Relaxed crystal structures

TlBO2 (R-3c), relaxed in r2SCAN+rVV10:
{"group": "R-3c", "cell": {"a": 13.648, "c": 6.723}, "sites": [["Tl", "18e", 0.4548, 0, 0.25], ["B", "18e", 0.1047, 0, 0.25], ["O", "18e", 0.2018, 0, 0.25], ["O", "18e", 0.8991, 0, 0.25]]}

TlBO2 (P41), relaxed in r2SCAN+rVV10:
{"group": "P4_1", "cell": {"a": 7.253, "c": 9.35}, "sites": [["Tl", "4a", 0.0238, 0.252, 0], ["Tl", "4a", 0.2575, 0.2633, 0.4154], ["B", "4a", 0.1315, 0.5427, 0.7374], ["B", "4a", 0.4027, 0.4569, 0.8906], ["O", "4a", 0.0507, 0.4438, 0.2134], ["O", "4a", 0.2044, 0.5034, 0.8706], ["O", "4a", 0.2535, 0.5762, 0.6253], ["O", "4a", 0.4551, 0.5164, 0.0329]]}

VO2F (P212121), relaxed in r2SCAN+rVV10:
{"group": "P2_12_12_1", "cell": {"a": 5.117, "b": 7.444, "c": 4.892}, "sites": [["V", "4a", 0.9734, 0.0438, 0.7505], ["O", "4a", 0.4765, 0.2522, 0.352], ["F", "4a", 0.2974, 0.0458, 0.9384], ["O", "4a", 0.714, 0.9459, 0.5381]]}

Tl2C2O4 (Pbam), relaxed in r2SCAN+rVV10:
{"group": "Pbam", "cell": {"a": 11.321, "b": 6.189, "c": 3.482}, "sites": [["Tl", "4h", 0.1526, 0.4054, 0.5], ["C", "4g", 0.0577, 0.9293, 0], ["O", "4g", 0.1545, 0.0293, 0], ["O", "4g", 0.0444, 0.728, 0]]}

VO2Cl (P4/n), relaxed in r2SCAN+rVV10:
{"group": "P4/n", "origin": 2, "cell": {"a": 12.072, "c": 3.825}, "sites": [["V", "8g", 0.1173, 0.9053, 0.0801], ["Cl", "8g", 0.0923, 0.0944, -0.0041], ["O", "8g", 0.2554, 0.907, 0.0124], ["O", "8g", 0.1038, 0.9073, 0.4969]]}

NbO2Cl (P4/n), relaxed in r2SCAN:
{"group": "P4/n", "origin": 2, "cell": {"a": 13.006, "c": 3.885}, "sites": [["Nb", "8g", 0.1104, 0.8995, 0.0461], ["Cl", "8g", 0.0904, 0.0912, -0.0034], ["O", "8g", 0.2533, 0.907, 0.0046], ["O", "8g", 0.097, 0.9071, 0.5058]]}

NbO2Br (P4/n), relaxed in r2SCAN:
{"group": "P4/n", "origin": 2, "cell": {"a": 13.28, "c": 3.881}, "sites": [["Nb", "8g", 0.1148, 0.1016, 0.0513], ["Br", "8g", 0.0955, 0.903, -0.0022], ["O", "8g", 0.2543, 0.0959, 0.0112], ["O", "8g", 0.1008, 0.0944, 0.5125]]}

VO2F (P21/c), relaxed in r2SCAN+rVV10:
{"group": "P2_1/c", "cell": {"a": 3.927, "b": 10.254, "c": 5.298, "beta": 91.27}, "sites": [["V", "4e", 0.0928, 0.1439, 0.9098], ["F", "4e", 0.0066, 0.0253, 0.2158], ["O", "4e", 0.0092, 0.2735, 0.1335], ["O", "4e", 0.4966, 0.1353, 0.9256]]}

VO2F (P4/n), relaxed in r2SCAN+rVV10:
{"group": "P4/n", "origin": 2, "cell": {"a": 11.235, "c": 3.961}, "sites": [["V", "8g", 0.1044, 0.089, 0.098], ["F", "8g", 0.0723, 0.9259, 0.0015], ["O", "8g", 0.2542, 0.0797, 0.013], ["O", "8g", 0.0966, 0.0857, 0.4977]]}

VO2F (P2/c), relaxed in r2SCAN+rVV10:
{"group": "P2/n", "cell": {"a": 11.887, "b": 3.971, "c": 10.008, "beta": 90}, "sites": [["V", "4g", 0.3874, 0.0993, 0.4248], ["V", "4g", 0.1099, 0.0995, 0.4198], ["F", "4g", 0.4482, -0.0002, 0.5984], ["F", "4g", 0.0522, -0.0009, 0.5979], ["O", "4g", 0.3743, 0.0129, 0.2512], ["O", "4g", 0.2489, 0.0156, 0.4761], ["O", "4g", 0.395, 0.4977, 0.4274], ["O", "4g", 0.103, 0.4978, 0.4238]]}

VO2F (Pcca), relaxed in r2SCAN+rVV10:
{"group": "Pcca", "cell": {"a": 9.65, "b": 3.963, "c": 11.761}, "sites": [["V", "8f", 0.0741, 0.0915, 0.1162], ["O", "4c", 0, 0.0059, 0.25], ["O", "4d", 0.25, 0, 0.1429], ["O", "8f", 0.0707, 0.4909, 0.1085], ["F", "8f", 0.1057, 0.0011, 0.4536]]}

VO2F (Cc), relaxed in r2SCAN+rVV10:
{"group": "Cc", "cell": {"a": 8.735, "b": 4.884, "c": 5.136, "beta": 122.34}, "sites": [["V", "4a", 0, 0.2353, 0], ["O", "4a", 0.0094, 0.0484, 0.7034], ["O", "4a", 0.2023, 0.3531, 0.1985], ["F", "4a", 0.4041, 0.047, 0.6952]]}

VO2F (P21/c), relaxed in r2SCAN+rVV10:
{"group": "P2_1/n", "cell": {"a": 7.594, "b": 10.299, "c": 5.174, "beta": 91.17}, "sites": [["V", "4e", 0.0428, 0.1419, 0.8967], ["V", "4e", 0.5484, 0.1452, 0.9203], ["F", "4e", 0.0376, 0.0235, 0.2168], ["F", "4e", 0.4687, 0.0252, 0.2157], ["O", "4e", 0.048, 0.2724, 0.1325], ["O", "4e", 0.4666, 0.2721, 0.1307], ["O", "4e", 0.2474, 0.1254, 0.8443], ["O", "4e", 0.7514, 0.143, 0.0052]]}

Cs2C2O4 (P21/c), relaxed in r2SCAN+rVV10:
{"group": "P2_1/c", "cell": {"a": 6.499, "b": 10.836, "c": 8.545, "beta": 97.26}, "sites": [["Cs", "4e", 0.2143, 0.2007, 0.0174], ["Cs", "4e", 0.2703, 0.5918, 0.164], ["C", "4e", 0.1879, 0.5551, 0.7758], ["C", "4e", 0.3357, 0.6076, 0.6673], ["O", "4e", 0.0431, 0.6252, 0.8055], ["O", "4e", 0.2246, 0.0517, 0.3317], ["O", "4e", 0.2792, 0.6077, 0.5209], ["O", "4e", 0.4972, 0.1511, 0.7629]]}
